Relaxed surfaces of BaCu2O2 (I41/amd)

Miller indices refer to the conventional cell with roughly a = 5.7 Å, c = 10.1 Å. A slab's termination, or an adsorbate's site, needn't be the most stable one. Unless it was free, the lattice is the bulk crystal's, which may come from another functional.

A (100) slab (6 Ba, 12 Cu and 12 O atoms), relaxed in r2SCAN with the first 12 atoms held:
30
Lattice="5.7286 0 0 0 10.0344 0 0 0 24.3929" pbc="T T F"
Cu 1.432 2.509 9.515
Cu 4.296 7.526 9.515
Ba 4.296 1.254 10.947
O 1.432 1.377 10.947
O 4.296 3.885 10.947
Cu 0 5.017 10.947
Cu 2.864 5.017 10.947
O 1.432 6.149 10.947
O 4.296 8.657 10.947
Ba 1.432 8.78 10.947
Cu 1.432 2.509 12.379
Cu 4.296 7.526 12.379
Cu 1.455 1.754 7.318
O 1.459 3.532 7.935
Cu 0.017 9.967 7.996
Cu 2.866 9.962 8
Ba 4.317 3.694 8.072
Ba 1.455 6.308 8.132
O 1.439 8.849 8.125
O 4.305 1.024 8.157
O 4.242 6.209 8.253
O 4.242 6.206 13.638
O 4.316 1.021 13.748
Ba 4.322 3.69 13.822
Ba 1.46 6.305 13.761
O 1.451 8.845 13.772
Cu 0.029 9.963 13.904
Cu 2.879 9.957 13.9
O 1.464 3.53 13.958
Cu 1.471 1.751 14.574

A (100) slab with CO added as an adsorbate (6 Ba, 1 C, 12 Cu and 13 O atoms), relaxed in r2SCAN with the first 9 atoms held:
32
Lattice="5.7286 0 0 0 10.0344 0 0 0 24.3929" pbc="T T F"
Cu 1.455 1.754 7.318
O 1.459 3.532 7.935
Cu 0.017 9.967 7.996
Cu 2.866 9.962 8
Ba 4.317 3.694 8.072
Ba 1.455 6.308 8.132
O 1.439 8.849 8.125
O 4.305 1.024 8.157
O 4.242 6.209 8.253
Cu 1.437 2.707 9.598
Cu 4.313 7.376 9.61
Ba 4.294 1.186 10.921
O 4.317 3.811 10.944
Cu 2.872 4.953 10.948
Ba 1.454 8.799 10.946
O 1.405 1.492 10.969
Cu 0.028 4.954 10.95
O 1.446 6.121 10.96
O 4.386 8.581 10.992
Cu 1.445 2.644 12.383
Cu 4.285 7.356 12.364
O 4.29 1.109 13.683
O 4.134 6.173 13.717
O 1.426 8.919 13.678
Cu 2.861 0.002 13.791
Cu 5.727 0.012 13.795
Ba 4.33 3.711 13.801
Ba 1.474 6.378 13.808
O 1.481 3.601 13.969
Cu 1.457 1.973 14.842
C 1.437 0.823 16.185
O 1.434 0.041 17.021

A (100) slab with H2O added as an adsorbate (6 Ba, 12 Cu, 2 H and 13 O atoms), relaxed in r2SCAN with the first 9 atoms held:
33
Lattice="5.7286 0 0 0 10.0344 0 0 0 24.3929" pbc="T T F"
Cu 1.455 1.754 7.318
O 1.459 3.532 7.935
Cu 0.017 9.967 7.996
Cu 2.866 9.962 8
Ba 4.317 3.694 8.072
Ba 1.455 6.308 8.132
O 1.439 8.849 8.125
O 4.305 1.024 8.157
O 4.242 6.209 8.253
Cu 1.439 2.687 9.582
Cu 4.322 7.39 9.589
O 1.397 1.443 10.925
O 4.324 3.779 10.87
Ba 4.315 1.205 10.973
Cu 0.054 4.877 10.966
Cu 2.859 4.881 10.959
O 1.451 6.074 10.993
O 4.411 8.602 10.964
Ba 1.473 8.764 10.964
Cu 1.509 2.815 12.175
Cu 4.289 7.393 12.312
O 4.077 6.101 13.598
O 1.53 8.691 13.748
O 4.396 0.857 13.802
O 1.636 3.476 13.93
Ba 1.382 6.118 13.883
Cu 0.114 9.806 13.9
Cu 2.969 9.775 13.888
Cu 1.591 1.632 14.222
Ba 4.444 3.438 14.182
H 4.424 6.193 14.526
O 5.285 5.374 15.728
H 5.292 5.626 16.653

A (100) slab with H2O added as an adsorbate (6 Ba, 12 Cu, 2 H and 13 O atoms), relaxed in r2SCAN with the first 9 atoms held:
33
Lattice="5.7286 0 0 0 10.0344 0 0 0 24.3929" pbc="T T F"
Cu 1.455 1.754 7.318
O 1.459 3.532 7.935
Cu 0.017 9.967 7.996
Cu 2.866 9.962 8
Ba 4.317 3.694 8.072
Ba 1.455 6.308 8.132
O 1.439 8.849 8.125
O 4.305 1.024 8.157
O 4.242 6.209 8.253
Cu 1.428 2.688 9.578
Cu 4.312 7.398 9.586
O 1.376 1.459 10.926
O 4.309 3.805 10.929
Ba 4.291 1.222 10.983
Cu 0.035 4.912 10.976
Cu 2.844 4.911 10.97
O 1.434 6.102 10.972
O 4.388 8.624 10.952
Ba 1.449 8.781 10.959
Cu 1.482 2.844 12.164
Cu 4.25 7.449 12.327
O 4.02 6.176 13.628
O 1.484 8.722 13.747
O 4.352 0.888 13.798
O 1.616 3.513 13.914
Ba 1.324 6.15 13.919
Cu 0.071 9.84 13.898
Cu 2.923 9.809 13.887
Cu 1.543 1.672 14.222
Ba 4.403 3.477 14.154
H 4.356 6.287 14.55
O 5.251 5.387 15.735
H 5.312 5.528 16.681

A (100) slab (6 Ba, 12 Cu and 12 O atoms), relaxed in r2SCAN with the first 9 atoms held:
30
Lattice="5.7286 0 0 0 10.0344 0 0 0 24.3929" pbc="T T F"
Cu 1.455 1.754 7.318
O 1.459 3.532 7.935
Cu 0.017 9.967 7.996
Cu 2.866 9.962 8
Ba 4.317 3.694 8.072
Ba 1.455 6.308 8.132
O 1.439 8.849 8.125
O 4.305 1.024 8.157
O 4.242 6.209 8.253
Cu 1.431 2.695 9.583
Cu 4.311 7.363 9.623
Ba 4.288 1.173 10.947
O 4.318 3.777 10.935
O 1.449 6.105 10.941
O 1.388 1.484 10.95
Cu 0.035 4.916 10.957
Cu 2.869 4.917 10.958
O 4.377 8.551 11.023
Ba 1.45 8.792 10.963
Cu 1.441 2.898 12.165
Cu 4.3 7.285 12.361
O 4.314 0.966 13.73
O 4.2 6.06 13.68
Ba 1.469 6.256 13.777
O 1.449 8.812 13.762
O 1.487 3.618 13.927
Ba 4.328 3.609 13.89
Cu 0.035 9.928 13.884
Cu 2.872 9.917 13.879
Cu 1.472 1.776 14.249
